Relaxed structures: amorphous Hf64Mg30La6 oxide

A learned potential made each cell by melting and quenching, and DFT then relaxed it at 0 K.

A cell of the glass, with its volume free (Hf24La2Mg11O62), relaxed in r2SCAN+rVV10:
99
Lattice="10.7028 0 0 0 10.7028 0 0 0 10.7028" pbc="T T T"
Mg 5.1 5.806 0.025
O 7.15 6.372 0.096
O 0.983 2.377 0.271
Hf 10.464 9.423 0.382
O 7.292 3.392 0.822
O 1.446 10.54 0.778
O 4.469 4.126 0.897
Hf 6.638 8.079 1.073
Mg 8.11 1.353 1.301
O 5.078 1.464 1.314
Hf 2.505 3.765 1.296
O 9.646 0.147 1.468
O 4.949 7.078 1.476
Mg 9.025 4.345 1.577
O 10.249 7.944 1.693
O 2.68 1.723 1.946
Hf 3.571 10.576 1.881
Hf 0.476 1.427 2.042
Hf 5.835 3.099 2.209
O 5.555 9.622 2.158
O 9.481 2.568 2.283
O 2.337 5.49 2.312
O 2.682 8.863 2.523
Hf 3.436 7.032 2.749
O 7.464 7.513 2.783
O 7.016 1.519 3.067
O 1.242 3.233 3.08
O 9.793 5.356 3.083
O 4.187 3.361 3.415
Hf 9.322 7.259 3.37
O 1.227 0.492 3.737
O 4.077 0.549 3.747
O 6.615 4.167 3.875
Mg 1.168 5.115 3.932
Hf 6.073 10.655 3.897
Hf 2.74 2.124 4.125
Mg 1.391 8.938 4.075
O 4.751 6.422 4.189
La 9.009 3.293 4.513
O 2.151 7.015 4.463
Mg 6.45 7.635 4.487
O 10.223 8.567 4.578
O 7.451 9.44 4.716
Hf 4.935 4.485 4.96
O 4.717 8.866 5.003
O 2.657 4.004 5.289
O 8.258 6.946 5.332
O 10.676 4.805 5.545
Mg 1.117 0.449 5.67
O 5.685 0.586 5.763
O 0.138 2.177 5.906
Hf 3.582 7.374 5.914
O 2.191 9.377 5.895
O 2.854 1.317 6.034
Hf 8.773 8.916 6.156
O 5.298 3.183 6.436
O 8.306 2.393 6.455
Hf 4.076 10.369 6.461
O 4.864 5.84 6.598
O 10.415 10.272 6.62
Mg 9.526 5.919 6.666
Hf 1.217 3.767 6.778
Mg 6.614 1.658 7.024
O 10.046 7.726 7.334
O 2.147 7.3 7.429
O 4.495 8.473 7.432
Hf 9.683 1.408 7.548
O 8.121 10.698 7.48
Mg 6.41 6.427 7.737
O 7.469 8.131 7.744
Hf 0.914 8.958 7.713
O 2.745 4.593 7.967
O 8.089 5.328 8.002
Hf 4.524 3.739 8.16
O 0.23 5.072 8.153
O 0.901 2.26 8.307
O 2.59 10.156 8.32
O 5.352 10.695 8.342
O 6.218 2.565 8.828
Hf 7.196 9.752 8.983
O 9.036 2.546 9.097
O 5.701 5.034 9.059
Hf 1.853 6.101 9.085
O 0.107 10.499 9.18
O 3.566 2.232 9.305
Hf 3.933 8.79 9.28
Hf 7.654 3.967 9.499
La 9.18 6.823 9.547
O 0.772 7.91 9.638
Hf 1.849 0.954 9.659
Mg 0.068 3.612 9.686
O 3.557 6.911 9.855
O 5.766 8.63 9.976
Hf 5.261 1.214 10.057
O 7.127 0.513 10.428
O 8.452 8.906 10.445
O 9.356 4.731 10.47
O 1.6 4.782 10.546
O 3.774 10.482 10.525

A cell of the glass, with its volume free (Hf24La2Mg11O62), relaxed in r2SCAN+rVV10:
99
Lattice="10.7329 0 0 0 10.7329 0 0 0 10.7329" pbc="T T T"
O 8.982 2.93 0.003
Mg 9.86 0.948 0.134
Mg 4.417 1.261 0.504
O 3.975 8.476 0.455
Hf 2.361 9.878 0.535
O 6.506 7.092 0.756
O 6.248 1.56 1.147
O 6.204 4.358 1.215
Hf 4.165 5.104 1.321
O 9.506 4.959 1.4
O 9.17 7.647 1.426
O 6.741 9.607 1.424
O 0.623 3.023 1.47
Mg 7.658 5.684 1.544
Hf 0.553 7.319 1.477
O 2.092 5.971 1.795
O 3.029 0.575 1.875
O 9.321 1.099 1.934
Hf 5.304 8.246 2.077
O 1.486 9.011 2.23
Mg 2.161 2.253 2.267
Hf 9.479 3.133 2.289
O 3.757 3.432 2.377
Hf 7.494 0.449 2.489
Mg 5.806 2.977 2.691
O 4.726 6.312 2.788
O 7.719 2.652 3.086
O 4.078 9.217 3.323
Hf 8.688 7.722 3.443
O 0.039 7.076 3.514
O 8.57 9.751 3.52
O 7.89 5.798 3.594
O 6.597 7.948 3.653
Hf 2.278 10.176 3.81
O 6.14 0.913 3.929
O 1.472 1.341 3.876
O 10.174 3.746 4.085
La 2.047 5.54 4.09
O 5.972 3.773 4.574
Hf 5.918 6.125 4.621
Mg 5.341 9.618 4.944
O 9.199 1.274 5.065
Hf 0.28 2.306 5.139
Hf 7.295 2.327 5.139
O 0.553 9.657 5.085
O 3.469 0.011 5.339
Mg 8.949 5.109 5.263
O 4.061 5.334 5.312
O 1.864 3.598 5.382
O 9.11 7.978 5.415
Hf 9.068 10.031 5.517
La 4.046 2.59 5.633
O 2.325 7.413 5.617
O 5.115 7.668 5.708
Hf 0.369 7.696 5.866
O 7.094 10.074 5.87
O 10.666 5.737 6.044
O 7.275 5.906 6.207
O 8.493 3.445 6.378
O 6.123 1.746 6.624
Hf 3.863 6.674 6.922
Mg 3.027 9.887 7.024
O 0.275 2.577 7.146
Mg 0.931 4.465 7.115
O 4.904 10.137 7.604
O 9.011 10.173 7.564
Hf 6.792 0.064 7.719
O 3.077 2.455 7.733
O 4.967 4.879 7.729
O 1.395 10.593 7.751
O 2.333 5.522 7.93
O 0.104 7.985 7.859
Hf 6.795 5.914 8.096
Hf 8.978 2.884 8.239
O 3.071 8.229 8.201
O 5.383 7.253 8.414
Hf 1.431 1.63 8.674
O 10.132 4.509 8.665
Mg 9.975 6.483 8.755
Hf 10.591 9.774 8.848
Hf 3.57 4.077 8.918
O 10.113 1.342 8.964
O 7.398 1.633 8.958
O 7.43 4.251 9.018
O 8.187 7.061 9.165
Hf 4.704 8.972 9.27
O 6.651 9.548 9.403
Mg 2.109 6.936 9.459
O 1.721 3.371 9.78
O 3.705 -0.001 9.951
O 4.73 2.971 10.184
O 3.564 5.628 10.264
O 1.043 0.423 10.383
Hf 6.784 2.938 10.437
O 0.426 6.183 10.364
O 1.13 8.503 10.405
O 9.31 9.8 10.398
Hf 0.046 4.247 10.637
Hf 7.825 8.459 10.669

A cell of the glass, with its volume free (Hf24La2Mg12O63), relaxed in r2SCAN+rVV10:
101
Lattice="10.8186 0 0 0 10.8186 0 0 0 10.8186" pbc="T T T"
Hf 8.239 1.574 0.183
Hf 6.017 3.91 0.197
O 10.352 1.614 0.399
O 7.904 7.265 0.394
O 8.084 3.543 0.607
Hf 9.181 8.748 0.691
O 10.304 7.034 0.766
Mg 6.085 7.272 0.947
O 0.23 9.848 0.86
O 10.771 4.262 0.996
Hf 8.805 5.49 0.975
O 2.423 1.741 1.219
Mg 1.204 7.575 1.34
O 6.628 5.397 1.496
O 2.233 5.67 1.648
O 5.032 3.249 1.843
Hf 3.845 9.896 1.814
Hf 0.709 0.776 1.936
O 5.615 8.919 1.865
O 7.886 0.93 2.048
O 2.763 8.321 2.209
O 8.455 8.989 2.576
O 5.065 0.482 2.727
Hf 0.661 4.636 2.818
Hf 3.774 2.155 2.857
O 9.365 5.079 2.869
O 10.732 2.434 3.019
Hf 6.807 10.142 2.992
O 2.466 0.166 3.142
Mg 5.915 4.56 3.19
O 0.867 6.618 3.508
O 10.713 10.717 3.6
Hf 8.931 1.737 3.674
O 2.237 3.406 3.683
Hf 2.852 6.904 3.678
O 4.248 5.542 3.765
O 7.581 3.185 3.982
O 8.109 0.077 4.43
O 4.766 2.877 4.433
Mg 9.472 9.249 4.427
O 6.893 5.623 4.587
O 6.125 9.085 4.705
Hf 8.772 4.746 4.817
O 3.086 8.567 4.912
Hf 1.584 10.185 4.887
O 0.036 4.627 4.951
O 9.09 6.75 5.093
Mg 0.737 2.719 5.181
Hf 3.496 4.259 5.321
O 0.342 8.673 5.267
O 9.61 2.312 5.517
O 2.344 6.005 5.558
Hf 7.071 7.323 5.616
Mg 6.28 3.201 5.698
Hf 0.259 6.664 5.813
O 0.929 0.843 6.039
O 3.405 0.058 6.094
Mg 7.378 10.617 6.122
O 8.341 8.865 6.21
Hf 4.581 9.227 6.195
O 2.264 3.113 6.443
O 5.162 7.206 6.44
O 4.951 4.251 6.607
O 6.802 1.606 6.66
O 7.991 4.04 6.705
Mg 3.004 6.959 7.127
Hf 8.577 2.128 7.206
O 6.144 9.876 7.332
Hf 2.421 1.327 7.411
O 10.029 5.904 7.417
O 1.184 7.404 7.553
O 8.762 0.077 7.714
O 7.377 6.987 7.673
O 3.934 8.548 8.052
Mg 8.191 5.268 8.215
Hf 8.018 8.933 8.266
Mg 4.504 3.942 8.405
O 3.694 5.807 8.49
O 1.879 10.496 8.508
O 4 1.86 8.596
Hf 5.449 6.927 8.66
O 1.236 2.203 9.1
O 9.166 2.406 9.114
Hf 0.102 6.676 9.098
O 6.293 4.987 9.234
La 5.439 0.048 9.299
La 10.666 0.071 9.255
O 9.727 8.444 9.269
Mg 2.675 9.008 9.43
O 1.243 4.973 9.545
O 6.391 8.575 9.47
O 9.416 5.186 9.771
Hf 10.714 3.511 10.022
Mg 2.914 2.258 10.243
O 1.792 7.485 10.231
O 6.367 1.948 10.325
O 3.97 3.923 10.36
O 8.296 10.377 10.401
Hf 2.945 5.732 10.508
O 4.624 6.841 10.619
O 3.693 10.175 10.718

A cell of the glass, with its volume free (Hf24La2Mg11O62), relaxed in r2SCAN+rVV10:
99
Lattice="10.7771 0 0 0 10.7771 0 0 0 10.7771" pbc="T T T"
O 9.894 2.55 0.093
O 6.495 1.904 0.435
O 6.979 4.613 0.395
O 9.452 10.514 0.388
O 6.631 9.434 0.642
Mg 5.057 8.208 0.755
Hf 5.07 4.703 1.039
O 9.761 5.338 1.096
O 4.167 0.851 1.272
Hf 0.201 3.697 1.319
O 1.938 2.742 1.371
Mg 0.264 0.397 1.629
O 3.162 5.547 1.606
Hf 8.027 6.109 1.661
Hf 8.324 9.808 1.764
O 8.889 7.925 2.249
Hf 5.749 1.804 2.31
La 1.949 7.695 2.431
O 4.565 3.448 2.49
O 6.011 5.953 2.537
O 4.227 8.61 2.522
O 1.602 10.032 2.571
O 7.168 0.404 2.796
O 10.376 2.37 2.837
Mg 3.507 10.483 2.777
O 9.657 10.694 3.081
O 1.04 4.491 3.227
O 7.127 3.006 3.382
Hf 3.04 4.513 3.487
O 8.353 5.769 3.724
Mg 5.09 7.33 3.763
Hf 8.658 1.612 3.86
O 4.82 0.855 3.985
O 3.234 6.438 4.121
O 0.345 7.091 4.111
O 7.141 8.522 4.315
Mg 0.591 10.125 4.253
O 2.612 2.741 4.448
Hf 9.132 7.632 4.356
Hf 6.786 4.76 4.529
Mg 6.361 10.36 4.51
Hf 0.583 2.961 4.623
O 4.757 4.146 4.985
O 2.182 9.015 5.096
O 0.621 0.998 5.196
O 9.352 3.06 5.159
O 10.035 9.197 5.243
O 7.698 0.798 5.372
O 5.758 6.435 5.482
Hf 4.235 2.142 5.599
Hf 1.585 7.057 5.724
O 2.043 5.09 5.98
O 5.363 9.575 6.091
O 3.092 0.672 6.261
O 7.493 4.424 6.259
O 8.629 7.241 6.282
Hf 6.77 8.052 6.414
Hf 4.137 5.427 6.617
Hf 3.41 9.425 6.605
O 0.477 2.905 6.737
O 3.497 7.403 6.688
O 5.718 1.905 7.011
O 3.414 3.346 7.148
O 7.915 9.622 7.066
Hf 1.26 0.979 7.174
Hf 9.113 3.805 7.172
Hf 9.87 9.012 7.248
O 0.551 7.589 7.295
Hf 7.356 0.815 7.367
O 10.576 5.043 7.784
O 10.36 0.136 7.889
Hf 1.577 4.106 8
O 2.107 9.956 8.033
O 5.438 4.868 8.075
O 8.495 2.208 8.285
O 2.889 5.636 8.378
O 6.493 7.6 8.36
Mg 4.782 3.019 8.528
O 1.567 2.204 8.876
O 8.283 4.783 8.922
O 6.81 10.668 9.05
O 9.41 8.464 9.105
O 4.227 1.328 9.334
Hf 6.64 5.878 9.324
La 10.162 6.436 9.615
Mg 7.576 8.863 9.582
Mg 10.302 0.88 9.785
Mg 2.193 9.393 9.913
O 1.182 4.67 10.195
Mg 8.063 3.054 10.279
O 3.947 3.8 10.349
Hf 2.804 5.864 10.321
O 4.115 9.379 10.291
Hf 5.394 0.145 10.399
Hf 2.706 1.819 10.607
O 4.906 6.404 10.585
O 1.368 0.299 10.692
O 7.76 7.07 10.678
O 1.742 7.534 10.686

A cell of the glass, with its volume free (Hf24La2Mg11O62), relaxed in r2SCAN+rVV10:
99
Lattice="10.7413 0 0 0 10.7413 0 0 0 10.7413" pbc="T T T"
O 4.331 4.589 0.056
Hf 4.298 0.403 0.212
O 0.999 4.686 0.201
La 4.54 7.42 0.357
Mg 1.371 9.72 0.654
O 5.745 9.808 0.651
O 8.29 4.938 1.179
Mg 10.192 1.033 1.335
O 1.279 7.963 1.389
Hf 7.685 9.896 1.37
O 5.961 3.154 1.53
O 1.331 0.605 1.619
O 8.161 1.05 1.683
O 2.686 3.163 1.777
Hf 8.067 3.059 1.864
O 10.184 2.917 2.008
Hf 4.349 4.408 2.131
Mg 10.042 7.677 2.136
O 7.964 7.961 2.078
O 3.998 0.754 2.172
Hf 0.865 4.345 2.172
O 2.822 5.813 2.177
O 9.759 9.851 2.253
O 5.7 5.91 2.537
O 4.41 8.234 2.79
O 10.494 5.762 2.891
Hf 2.204 1.603 3.088
Hf 2.301 7.634 3.067
Hf 6.51 7.564 3.352
O 6.504 9.876 3.369
Hf 4.445 10.175 3.662
O 7.908 3.47 3.827
O 0.345 8.08 3.943
O 2.574 9.443 4.003
O 1.604 3.474 4.101
O 4.55 4.072 4.131
Mg 6.428 4.668 4.291
Hf 10.146 10.019 4.298
O 0.768 0.784 4.367
Mg 9.397 5.132 4.419
O 7.686 6.216 4.415
O 3.338 1.023 4.686
O 2.383 6.562 4.726
O 8.725 0.674 5.004
O 8.597 8.951 5.189
O 6.269 8.118 5.316
Hf 3.138 4.78 5.413
Hf 6.962 10.265 5.487
O 6.35 1.492 5.559
Hf 8.131 2.491 5.712
O 9.849 3.579 5.656
O 4.789 10.029 5.673
Hf 0.933 7.397 5.916
Hf 2.178 10.408 5.863
O 0.423 9.402 6.031
Hf 0.946 2.949 6.121
O 9.854 6.374 6.064
O 6.957 4.228 6.211
Hf 8.083 7.325 6.196
O 1.346 5.07 6.444
O 2.992 3.064 6.462
O 4.382 5.884 6.505
Mg 4.707 7.968 6.565
O 2.721 8.403 6.607
O 0.942 1.079 6.875
La 4.655 1.499 7.156
O 6.527 7.015 7.542
Hf 5.887 5.085 7.577
O 6.862 10.347 7.554
O 8.443 2.146 7.771
Mg 0.04 5.529 7.778
O 2.889 10.685 7.849
O 8.608 8.129 8.028
O 0.751 7.416 8.08
O 0.629 3.121 8.267
O 4.98 3.496 8.349
O 4.721 8.53 8.608
Hf 2.565 8.643 8.659
Hf 6.804 8.703 8.838
Hf 1.302 1.076 8.87
O 9.428 5.054 9.033
Mg 7.558 0.852 9.115
Mg 10.107 8.589 9.099
Hf 9.523 3.047 9.183
O 6.812 4.982 9.393
O 0.88 9.815 9.437
O 5.649 1.325 9.695
O 2.737 7.02 9.807
O 2.879 1.757 9.927
O 10.415 1.451 10.084
O 8.103 9.928 10.088
Hf 5.911 3.372 10.184
O 7.902 2.681 10.378
Hf 8.324 6.105 10.414
O 6.783 7.419 10.391
Mg 2.588 3.65 10.466
O 3.183 9.579 10.589
Mg 1.043 6.605 10.667
O 9.905 7.344 10.69

A cell of the glass, with its volume free (Hf23La4Mg11O63), relaxed in r2SCAN+rVV10:
101
Lattice="10.8216 0 0 0 10.8216 0 0 0 10.8216" pbc="T T T"
O 2.103 9.163 0.189
O 8.577 4.698 0.286
O 9.039 1.721 0.358
O 3.565 5.441 0.406
Hf 10.417 5.308 0.812
O 7.475 7.293 0.785
O 4.529 8.082 0.809
La 4.478 2.349 0.855
Hf 2.622 7.258 0.947
Hf 9.42 10.729 1.101
O 0.564 0.473 1.345
O 1.914 2.743 1.281
Hf 5.653 6.469 1.348
O 10 8.771 1.411
O 4.088 10.786 1.51
O 1.234 5.997 1.79
La 7.952 3.191 1.941
Mg 2.562 4.549 1.913
O 6.306 1.573 2.034
Mg 2.131 10.197 1.995
O 5.858 4.513 2.082
O 7.729 9.958 2.088
O 10.507 3.794 2.247
Hf 8.438 7.96 2.464
O 9.515 6.201 2.641
Hf 5.817 10.62 2.619
Hf 0.638 1.973 2.708
O 2.352 8.418 2.73
O 3.743 6.212 2.772
O 3.692 3.283 3.015
O 9.54 1.367 3.113
O 6.547 7.009 3.114
O 1.815 0.649 3.773
Hf 4.826 4.761 3.814
Hf 10.429 5.02 3.96
O 4.824 0.655 4.154
Hf 2.614 7.278 4.301
O 9.111 8.654 4.268
O 6.149 9.396 4.31
Mg 3.398 1.885 4.424
O 8.75 3.923 4.365
O 1.545 5.545 4.561
O 0.464 3.058 4.712
Mg 6.162 7.482 5.012
Hf 9.212 2.026 5.144
Mg 7.943 9.949 5.063
O 7.551 0.981 5.206
O 6.242 4.485 5.174
O 4.33 6.44 5.235
O 0.834 8.303 5.338
O 3.506 3.723 5.494
O 3.164 8.968 5.49
Hf 1.391 10.357 5.605
Hf 4.776 10.15 5.698
O 7.849 6.872 5.816
O 10.414 0.51 5.852
O 10.064 5.626 5.921
Hf 9.656 7.772 6.025
O 3.088 0.694 6.139
Hf 1.678 3.984 6.129
Hf 7.968 4.908 6.309
Mg 4.797 4.886 6.549
O 5.811 8.66 6.72
O 8.376 2.95 6.789
Mg 6.787 1.757 6.891
O 8.671 9.399 6.898
O 5.358 0.364 7.354
O 5.257 2.968 7.445
O 1.558 5.395 7.524
O 1.905 2.605 7.557
O 1.101 10.11 7.582
O 6.457 5.343 7.688
La 2.323 7.855 7.744
Hf 3.703 1.718 7.893
O 10.656 7.693 7.855
Hf 9.923 10.731 7.972
O 4.035 5.749 8.215
Mg 5.487 7.145 8.184
O 7.874 0.608 8.254
O 8.886 5.261 8.295
Hf 6.697 9.781 8.338
O 10.163 1.777 8.568
Hf 10.73 5.842 8.582
O 4.211 8.628 8.784
O 7.211 7.924 8.893
Hf 5.41 4.216 9.116
Mg 8.313 2.183 9.435
O 3.618 3.271 9.504
Mg 2.621 5.093 9.489
O 3.28 0.689 9.577
O 1.642 6.922 9.845
Hf 7.904 6.331 9.851
O 9.967 10.144 9.929
La 1.033 1.965 9.994
O 0.597 4.437 10.042
O 6.488 2.903 10.12
O 5.985 10.316 10.123
O 6.02 5.764 10.265
O 9.911 6.797 10.293
Hf 4.094 9.774 10.405
Mg 0.154 8.521 10.466
